Relaxed structures from a DFT study of one Ag atom on free-standing pristine graphene, at 6% biaxial tension

They can include metastable forms and reference structures, such as a clean host or a free molecule. Learned potentials proposed many of the starting structures, and made any amorphous part.

A slab (AgC72, net moment 1 μB), relaxed in r2SCAN+rVV10:
73
Lattice="15.6122 0 0 -7.8061 13.5206 0 0 0 14" pbc="T T F"
C 1.282 0.776 5.765
C 3.886 0.763 5.76
C 6.487 0.761 5.758
C 9.088 0.761 5.758
C 11.689 0.761 5.758
C 14.29 0.763 5.761
C -0.02 1.518 5.757
C 2.584 1.518 5.757
C 5.185 1.513 5.759
C 7.787 1.513 5.758
C 10.389 1.513 5.758
C 12.991 1.513 5.76
C -0.02 3.019 5.756
C 2.584 3.019 5.757
C 5.185 3.016 5.758
C 7.787 3.015 5.758
C 10.389 3.015 5.758
C 12.991 3.016 5.758
C -1.321 3.768 5.757
C 1.282 3.769 5.757
C 3.885 3.768 5.757
C 6.486 3.766 5.758
C 9.088 3.766 5.758
C 11.69 3.766 5.758
C -1.32 5.269 5.757
C 1.282 5.27 5.758
C 3.884 5.269 5.757
C 6.486 5.269 5.758
C 9.088 5.268 5.758
C 11.691 5.269 5.758
C -2.621 6.02 5.758
C -0.019 6.021 5.757
C 2.583 6.021 5.757
C 5.185 6.02 5.758
C 7.787 6.02 5.758
C 10.389 6.02 5.758
C -2.62 7.521 5.757
C -0.019 7.522 5.757
C 2.583 7.522 5.757
C 5.185 7.521 5.757
C 7.786 7.521 5.758
C 10.39 7.521 5.758
C -3.921 8.271 5.757
C -1.32 8.273 5.757
C 1.282 8.273 5.757
C 3.883 8.273 5.757
C 6.485 8.271 5.757
C 9.088 8.273 5.759
C -3.919 9.773 5.757
C -1.319 9.774 5.758
C 1.282 9.775 5.757
C 3.883 9.774 5.758
C 6.483 9.773 5.756
C 9.088 9.773 5.76
C -5.219 10.523 5.757
C -2.619 10.525 5.758
C -0.019 10.526 5.757
C 2.582 10.526 5.757
C 5.183 10.525 5.757
C 7.783 10.523 5.757
C -5.211 12.022 5.765
C -2.617 12.027 5.757
C -0.018 12.028 5.757
C 2.582 12.028 5.757
C 5.182 12.027 5.756
C 7.775 12.022 5.765
C -6.524 12.78 5.807
C -3.917 12.778 5.757
C -1.318 12.78 5.757
C 1.282 12.78 5.758
C 3.882 12.78 5.757
C 6.48 12.778 5.757
Ag -6.523 12.769 8.244

A slab (AgC72, net moment 1 μB), relaxed in r2SCAN+rVV10:
73
Lattice="15.6122 0 0 -7.8061 13.5206 0 0 0 14" pbc="T T F"
C 1.308 0.75 5.759
C 3.908 0.748 5.756
C 6.509 0.748 5.756
C 9.11 0.748 5.756
C 11.711 0.75 5.759
C 14.315 0.762 5.763
C 0.005 1.505 5.756
C 2.606 1.5 5.758
C 5.208 1.499 5.756
C 7.81 1.499 5.756
C 10.412 1.499 5.758
C 13.013 1.505 5.756
C 0.005 3.005 5.756
C 2.607 3.003 5.757
C 5.209 3.002 5.757
C 7.81 3.002 5.757
C 10.412 3.003 5.756
C 13.014 3.005 5.755
C -1.297 3.755 5.756
C 1.306 3.755 5.756
C 3.907 3.753 5.756
C 6.509 3.753 5.757
C 9.111 3.753 5.756
C 11.712 3.755 5.756
C -1.297 5.257 5.756
C 1.306 5.256 5.756
C 3.907 5.255 5.756
C 6.509 5.255 5.757
C 9.112 5.255 5.756
C 11.713 5.256 5.756
C -2.598 6.007 5.756
C 0.004 6.007 5.756
C 2.606 6.006 5.756
C 5.208 6.006 5.756
C 7.81 6.006 5.756
C 10.412 6.006 5.756
C -2.597 7.509 5.756
C 0.004 7.509 5.756
C 2.606 7.508 5.756
C 5.208 7.508 5.757
C 7.811 7.508 5.756
C 10.413 7.508 5.756
C -3.898 8.259 5.756
C -1.297 8.26 5.756
C 1.304 8.259 5.756
C 3.906 8.258 5.756
C 6.509 8.26 5.758
C 9.112 8.258 5.755
C -3.897 9.761 5.756
C -1.297 9.762 5.756
C 1.304 9.761 5.756
C 3.905 9.759 5.756
C 6.509 9.759 5.759
C 9.114 9.759 5.755
C -5.198 10.512 5.756
C -2.597 10.513 5.756
C 0.003 10.513 5.756
C 2.604 10.512 5.756
C 5.204 10.509 5.756
C 7.814 10.509 5.755
C -5.196 12.014 5.755
C -2.597 12.015 5.756
C 0.003 12.015 5.756
C 2.603 12.014 5.755
C 5.196 12.008 5.763
C 7.823 12.008 5.764
C -6.495 12.765 5.755
C -3.897 12.766 5.755
C -1.297 12.767 5.756
C 1.303 12.766 5.756
C 3.902 12.765 5.756
C 6.509 12.767 5.804
Ag 6.572 12.732 8.245

A slab (AgC72, net moment 1 μB), relaxed in r2SCAN+rVV10:
73
Lattice="15.6122 0 0 -7.8061 13.5206 0 0 0 14" pbc="T T F"
C 1.312 0.745 5.764
C 14.297 0.745 5.764
C 3.905 0.75 5.756
C 6.505 0.751 5.757
C 9.105 0.751 5.757
C 11.704 0.75 5.756
C -0.002 1.503 5.806
C 2.606 1.501 5.756
C 5.205 1.503 5.756
C 7.805 1.503 5.757
C 10.404 1.503 5.757
C 13.003 1.501 5.757
C -0.001 3.019 5.765
C 2.603 3.006 5.76
C 5.204 3.005 5.758
C 7.805 3.005 5.758
C 10.406 3.005 5.758
C 13.007 3.006 5.761
C -1.304 3.762 5.758
C 1.301 3.762 5.757
C 3.901 3.756 5.759
C 6.503 3.756 5.758
C 9.106 3.756 5.758
C 11.708 3.756 5.76
C -1.303 5.262 5.757
C 1.3 5.262 5.757
C 3.902 5.26 5.758
C 6.504 5.258 5.758
C 9.106 5.259 5.758
C 11.708 5.26 5.758
C -2.604 6.012 5.757
C -0.002 6.012 5.758
C 2.601 6.012 5.757
C 5.202 6.01 5.758
C 7.805 6.01 5.758
C 10.407 6.01 5.758
C -2.604 7.513 5.757
C -0.001 7.513 5.758
C 2.601 7.513 5.757
C 5.202 7.512 5.757
C 7.805 7.512 5.757
C 10.407 7.512 5.757
C -3.904 8.263 5.757
C -1.303 8.264 5.757
C 1.299 8.264 5.757
C 3.901 8.263 5.757
C 6.503 8.263 5.757
C 9.106 8.263 5.757
C -3.904 9.765 5.756
C -1.302 9.765 5.757
C 1.299 9.765 5.757
C 3.901 9.765 5.756
C 6.503 9.764 5.757
C 9.107 9.764 5.757
C -5.204 10.515 5.756
C -2.603 10.516 5.757
C -0.002 10.516 5.757
C 2.6 10.516 5.757
C 5.201 10.515 5.756
C 7.805 10.517 5.758
C -5.202 12.016 5.755
C -2.602 12.018 5.757
C -0.001 12.018 5.757
C 2.599 12.018 5.757
C 5.2 12.016 5.755
C 7.805 12.016 5.758
C -6.503 12.766 5.756
C -3.902 12.769 5.756
C -1.302 12.77 5.757
C 1.299 12.769 5.757
C 3.899 12.769 5.756
C 6.499 12.766 5.756
Ag 0.007 1.477 8.245

A slab (AgC72, net moment 1 μB), relaxed in r2SCAN+rVV10:
73
Lattice="15.6122 0 0 -7.8061 13.5206 0 0 0 14" pbc="T T F"
Ag -6.514 12.776 5.761
C 1.284 0.774 8.23
C 3.888 0.76 8.235
C 6.489 0.758 8.237
C 9.09 0.758 8.238
C 11.691 0.758 8.237
C 14.292 0.76 8.234
C -0.019 1.516 8.238
C 2.586 1.516 8.238
C 5.187 1.51 8.236
C 7.789 1.51 8.238
C 10.391 1.51 8.238
C 12.993 1.51 8.236
C -0.018 3.016 8.239
C 2.586 3.016 8.239
C 5.187 3.013 8.237
C 7.789 3.012 8.238
C 10.391 3.012 8.238
C 12.993 3.013 8.237
C -1.319 3.766 8.238
C 1.284 3.766 8.238
C 3.887 3.766 8.238
C 6.488 3.764 8.238
C 9.09 3.764 8.238
C 11.692 3.764 8.238
C -1.318 5.267 8.238
C 1.284 5.268 8.238
C 3.886 5.267 8.238
C 6.488 5.266 8.238
C 9.09 5.266 8.238
C 11.693 5.266 8.238
C -2.619 6.017 8.238
C -0.017 6.018 8.238
C 2.585 6.018 8.238
C 5.187 6.017 8.238
C 7.789 6.017 8.238
C 10.391 6.017 8.238
C -2.618 7.518 8.238
C -0.017 7.519 8.238
C 2.585 7.519 8.238
C 5.186 7.518 8.238
C 7.788 7.518 8.238
C 10.392 7.518 8.238
C -3.919 8.269 8.239
C -1.317 8.27 8.238
C 1.284 8.27 8.238
C 3.885 8.27 8.238
C 6.486 8.269 8.239
C 9.09 8.27 8.236
C -3.917 9.77 8.239
C -1.316 9.772 8.238
C 1.284 9.772 8.238
C 3.884 9.771 8.238
C 6.485 9.77 8.239
C 9.09 9.77 8.235
C -5.217 10.52 8.238
C -2.617 10.522 8.238
C -0.017 10.523 8.238
C 2.584 10.523 8.238
C 5.185 10.522 8.238
C 7.784 10.52 8.238
C -5.209 12.019 8.229
C -2.615 12.025 8.239
C -0.016 12.025 8.238
C 2.584 12.026 8.238
C 5.183 12.024 8.239
C 7.776 12.019 8.23
C -6.523 12.777 8.188
C -3.915 12.776 8.238
C -1.316 12.777 8.238
C 1.284 12.777 8.238
C 3.884 12.777 8.238
C 6.482 12.775 8.238

A slab (AgC72, net moment 1 μB), relaxed in r2SCAN+rVV10:
73
Lattice="15.6122 0 0 -7.8061 13.5206 0 0 0 14" pbc="T T F"
Ag 0.035 1.499 5.757
C 1.312 0.729 8.234
C 3.905 0.735 8.243
C 6.504 0.736 8.242
C 9.105 0.736 8.242
C 11.704 0.735 8.243
C 14.297 0.729 8.235
C -0.002 1.488 8.193
C 2.606 1.486 8.243
C 5.204 1.487 8.243
C 7.804 1.487 8.242
C 10.404 1.487 8.242
C 13.003 1.486 8.242
C -0.002 3.004 8.235
C 2.603 2.991 8.24
C 5.203 2.989 8.242
C 7.804 2.989 8.242
C 10.405 2.989 8.241
C 13.006 2.991 8.239
C -1.304 3.747 8.242
C 1.3 3.747 8.243
C 3.901 3.741 8.24
C 6.503 3.741 8.242
C 9.105 3.741 8.241
C 11.707 3.741 8.24
C -1.303 5.247 8.243
C 1.3 5.247 8.243
C 3.901 5.244 8.242
C 6.503 5.243 8.241
C 9.105 5.243 8.241
C 11.707 5.244 8.241
C -2.605 5.996 8.242
C -0.002 5.997 8.242
C 2.601 5.996 8.243
C 5.202 5.995 8.242
C 7.804 5.994 8.241
C 10.406 5.994 8.241
C -2.604 7.497 8.242
C -0.002 7.498 8.242
C 2.6 7.497 8.242
C 5.202 7.497 8.242
C 7.804 7.496 8.241
C 10.407 7.497 8.242
C -3.905 8.248 8.242
C -1.303 8.249 8.242
C 1.299 8.249 8.242
C 3.901 8.248 8.242
C 6.503 8.248 8.242
C 9.105 8.248 8.242
C -3.904 9.749 8.242
C -1.303 9.75 8.242
C 3.901 9.749 8.242
C 6.502 9.749 8.241
C 9.106 9.749 8.242
C 1.299 9.75 8.242
C -5.205 10.499 8.243
C -2.603 10.501 8.242
C -0.002 10.501 8.242
C 2.599 10.501 8.242
C 5.201 10.5 8.242
C 7.804 10.501 8.24
C -5.203 12.001 8.243
C -2.602 12.002 8.242
C -0.002 12.003 8.242
C 2.599 12.002 8.242
C 5.199 12.001 8.243
C 7.804 12.001 8.239
C -6.503 12.751 8.242
C -3.903 12.753 8.242
C -1.302 12.754 8.242
C 1.298 12.754 8.242
C 3.899 12.753 8.242
C 6.499 12.751 8.242
